Relaxed structures: R3m InSe(0001) on Cmce KO(111)

8 cells of InSe(0001) on 3 of KO(111), with [1-210] along [11-2]; the film is strained by +3.7% and −0.6% in the plane and −1.0% along its normal. The learned potential PET-MAD placed the film on the substrate, for up to three pairs of terminations. DFT then relaxed up to 6 Å on each side of the interface, with the rest of the substrate held and the rest of the film rigid, and the same atoms of each slab alone.

The interface (48 In, 60 K, 60 O and 48 Se atoms), relaxed in r2SCAN+rVV10:
216
Lattice="-0.175 8.017 0 -14.4006 0 0 0 0 56" pbc="T T F"
K -10.59 3.9 6.674
K -5.79 3.9 6.674
K -0.989 3.9 6.674
O -12.985 4.815 7.23
O -8.185 4.815 7.23
O -3.385 4.815 7.23
K -12.213 7.412 7.186
K -7.413 7.412 7.186
K -2.613 7.412 7.186
O -10.571 1.532 7.819
O -5.771 1.532 7.819
O -0.971 1.532 7.819
O -9.694 0.316 7.963
O -4.894 0.316 7.963
O -0.094 0.316 7.963
K -12.981 2.437 8.486
K -8.181 2.437 8.486
K -3.381 2.437 8.486
O -12.129 5.035 8.457
O -7.329 5.035 8.457
O -2.529 5.035 8.457
K -14.504 5.983 9.179
K -9.703 5.983 9.179
K -4.903 5.983 9.179
K -10.493 1.014 10.402
K -5.693 1.014 10.402
K -0.893 1.014 10.402
O -12.879 1.936 11.1
O -8.079 1.936 11.1
O -3.279 1.936 11.1
K -12.056 4.49 11.093
K -7.256 4.49 11.093
K -2.456 4.49 11.093
O -10.567 6.648 11.623
O -5.767 6.648 11.623
O -0.967 6.648 11.623
O -14.484 5.428 11.774
O -9.684 5.428 11.774
O -4.883 5.428 11.774
O -11.996 2.13 12.305
O -7.196 2.13 12.305
O -2.396 2.13 12.305
K -12.977 7.585 12.311
K -8.177 7.585 12.311
K -3.377 7.585 12.311
K -14.386 3.055 13.008
K -9.586 3.055 13.008
K -4.786 3.055 13.008
K -10.489 6.15 14.232
K -5.689 6.15 14.232
K -0.889 6.15 14.232
K -11.899 1.62 14.93
K -7.099 1.62 14.93
K -2.298 1.62 14.93
O -12.88 7.075 14.936
O -8.079 7.075 14.936
O -3.279 7.075 14.936
O -10.392 3.777 15.466
O -5.592 3.777 15.466
O -0.792 3.777 15.466
O -14.309 2.557 15.618
O -9.509 2.557 15.618
O -4.708 2.557 15.618
O -11.996 7.276 16.149
O -7.196 7.276 16.149
O -2.396 7.276 16.149
K -12.802 4.715 16.154
K -8.002 4.715 16.154
K -3.202 4.715 16.154
K -14.211 0.185 16.852
K -9.411 0.185 16.852
K -4.611 0.185 16.852
K -10.314 3.279 18.076
K -5.514 3.279 18.076
K -0.714 3.279 18.076
O -12.705 4.205 18.779
O -7.904 4.205 18.779
O -3.104 4.205 18.779
K -11.899 6.767 18.774
K -7.099 6.767 18.774
K -2.298 6.767 18.774
O -10.217 0.907 19.31
O -5.417 0.907 19.31
O -0.617 0.907 19.31
O -4.716 7.71 19.448
O -14.318 7.711 19.456
O -9.522 7.707 19.451
K -12.647 1.848 20.02
K -7.842 1.838 20.005
K -3.046 1.846 20.018
O -11.827 4.405 19.983
O -7.022 4.403 19.979
O -2.223 4.405 19.981
K -14.206 5.34 20.676
K -9.4 5.337 20.671
K -4.603 5.331 20.67
K -10.226 0.316 21.915
K -5.396 0.323 21.918
K -0.597 0.348 21.93
O -7.787 1.246 22.614
K -11.747 3.924 22.639
K -6.917 3.903 22.622
K -2.128 3.901 22.641
O -12.638 1.276 22.676
O -3.011 1.286 22.653
O -10.173 6.029 23.125
O -5.378 6.006 23.131
O -0.578 6.025 23.139
O -14.123 4.838 23.27
O -9.323 4.837 23.258
O -4.521 4.819 23.264
O -11.693 1.548 23.796
O -6.891 1.516 23.776
O -2.101 1.536 23.809
K -3.048 6.959 24.019
K -12.664 6.968 24.129
K -7.845 6.95 24.111
K -9.293 2.433 24.364
K -14.113 2.441 24.549
K -4.517 2.419 24.523
Se -13.268 0.549 27.345
Se -6.054 0.561 27.311
Se -2.498 2.566 27.331
Se -13.348 4.575 27.323
Se -6.146 4.557 27.295
Se -9.785 6.585 27.296
Se -2.595 6.568 27.378
Se -9.715 2.572 27.511
In -8.404 0.537 28.619
In -1.238 0.585 28.604
In -12.135 2.589 28.628
In -4.878 2.589 28.601
In -8.483 4.649 28.607
In -1.315 4.578 28.604
In -12.137 6.588 28.593
In -4.986 6.583 28.587
In -8.432 0.574 31.406
In -1.24 0.577 31.397
In -12.088 2.583 31.411
In -4.884 2.583 31.398
In -8.521 4.592 31.399
In -1.324 4.589 31.398
In -12.167 6.59 31.396
In -4.971 6.589 31.389
Se -13.268 0.558 32.616
Se -6.068 0.558 32.616
Se -9.712 2.562 32.616
Se -2.511 2.562 32.616
Se -13.356 4.566 32.616
Se -6.155 4.566 32.616
Se -9.799 6.571 32.616
Se -2.599 6.571 32.616
Se -10.879 0.547 35.7
Se -3.679 0.547 35.7
Se -7.323 2.552 35.7
Se -0.122 2.552 35.7
Se -10.966 4.556 35.7
Se -3.766 4.556 35.7
Se -7.41 6.56 35.7
Se -0.21 6.56 35.7
In -13.25 0.566 36.934
In -6.05 0.566 36.934
In -9.694 2.571 36.934
In -2.493 2.571 36.934
In -13.338 4.575 36.934
In -6.137 4.575 36.934
In -9.781 6.579 36.934
In -2.581 6.579 36.934
In -13.241 0.575 39.727
In -6.041 0.575 39.727
In -9.685 2.58 39.727
In -2.484 2.58 39.727
In -13.329 4.584 39.727
In -6.128 4.584 39.727
In -9.772 6.588 39.727
In -2.572 6.588 39.727
Se -10.868 0.558 40.962
Se -3.668 0.558 40.962
Se -7.312 2.562 40.962
Se -0.111 2.562 40.962
Se -10.955 4.566 40.962
Se -3.755 4.566 40.962
Se -7.399 6.571 40.962
Se -0.199 6.571 40.962
Se -8.479 0.547 44.046
Se -1.279 0.547 44.046
Se -12.123 2.552 44.046
Se -4.923 2.552 44.046
Se -8.566 4.556 44.046
Se -1.366 4.556 44.046
Se -12.21 6.56 44.046
Se -5.01 6.56 44.046
In -10.85 0.566 45.279
In -3.65 0.566 45.279
In -7.293 2.571 45.279
In -0.093 2.571 45.279
In -10.937 4.575 45.279
In -3.737 4.575 45.279
In -7.381 6.579 45.279
In -0.181 6.579 45.279
In -10.855 0.568 48.074
In -3.655 0.568 48.074
In -7.299 2.573 48.074
In -0.098 2.573 48.074
In -10.942 4.577 48.074
In -3.742 4.577 48.074
In -7.386 6.581 48.074
In -0.186 6.581 48.074
Se -8.483 0.549 49.312
Se -1.282 0.549 49.312
Se -12.127 2.553 49.312
Se -4.926 2.553 49.312
Se -8.57 4.558 49.312
Se -1.37 4.558 49.312
Se -12.214 6.562 49.312
Se -5.014 6.562 49.312

The strained slab of R3m InSe(0001) alone (48 In and 48 Se atoms), relaxed in r2SCAN+rVV10:
96
Lattice="-0.175 8.017 0 -14.4006 0 0 0 0 35.84" pbc="T T F"
Se -13.273 0.567 6.941
Se -6.073 0.564 6.943
Se -9.717 2.569 6.939
Se -2.518 2.57 6.94
Se -13.361 4.574 6.942
Se -6.163 4.573 6.941
Se -9.808 6.578 6.942
Se -2.606 6.577 6.94
In -8.446 0.584 8.178
In -1.246 0.584 8.176
In -12.087 2.587 8.179
In -4.888 2.588 8.179
In -8.534 4.592 8.178
In -1.331 4.593 8.178
In -12.177 6.596 8.179
In -4.976 6.595 8.178
In -8.445 0.586 10.973
In -1.246 0.586 10.974
In -12.089 2.591 10.974
In -4.89 2.59 10.973
In -8.533 4.594 10.972
In -1.333 4.595 10.973
In -12.18 6.6 10.973
In -4.977 6.599 10.973
Se -13.276 0.567 12.205
Se -6.075 0.567 12.205
Se -9.719 2.571 12.205
Se -2.519 2.571 12.205
Se -13.363 4.576 12.205
Se -6.163 4.576 12.205
Se -9.807 6.58 12.205
Se -2.606 6.58 12.205
Se -10.887 0.557 15.289
Se -3.686 0.557 15.289
Se -7.33 2.561 15.289
Se -0.13 2.561 15.289
Se -10.974 4.565 15.289
Se -3.774 4.565 15.289
Se -7.418 6.569 15.289
Se -0.217 6.569 15.289
In -13.258 0.576 16.523
In -6.057 0.576 16.523
In -9.701 2.58 16.523
In -2.501 2.58 16.523
In -13.345 4.584 16.523
In -6.145 4.584 16.523
In -9.789 6.588 16.523
In -2.588 6.588 16.523
In -13.249 0.585 19.316
In -6.048 0.585 19.316
In -9.692 2.589 19.316
In -2.492 2.589 19.316
In -13.336 4.593 19.316
In -6.136 4.593 19.316
In -9.78 6.598 19.316
In -2.579 6.598 19.316
Se -10.876 0.567 20.551
Se -3.675 0.567 20.551
Se -7.319 2.571 20.551
Se -0.119 2.571 20.551
Se -10.963 4.576 20.551
Se -3.763 4.576 20.551
Se -7.407 6.58 20.551
Se -0.206 6.58 20.551
Se -8.486 0.557 23.635
Se -1.286 0.557 23.635
Se -12.13 2.561 23.635
Se -4.93 2.561 23.635
Se -8.574 4.565 23.635
Se -1.374 4.565 23.635
Se -12.218 6.569 23.635
Se -5.018 6.569 23.635
In -10.858 0.576 24.868
In -3.657 0.576 24.868
In -7.301 2.58 24.868
In -0.101 2.58 24.868
In -10.945 4.584 24.868
In -3.745 4.584 24.868
In -7.389 6.588 24.868
In -0.188 6.588 24.868
In -10.863 0.578 27.663
In -3.662 0.578 27.663
In -7.306 2.582 27.663
In -0.106 2.582 27.663
In -10.95 4.586 27.663
In -3.75 4.586 27.663
In -7.394 6.591 27.663
In -0.193 6.591 27.663
Se -8.49 0.559 28.901
Se -1.29 0.559 28.901
Se -12.134 2.563 28.901
Se -4.934 2.563 28.901
Se -8.578 4.567 28.901
Se -1.378 4.567 28.901
Se -12.222 6.571 28.901
Se -5.021 6.571 28.901
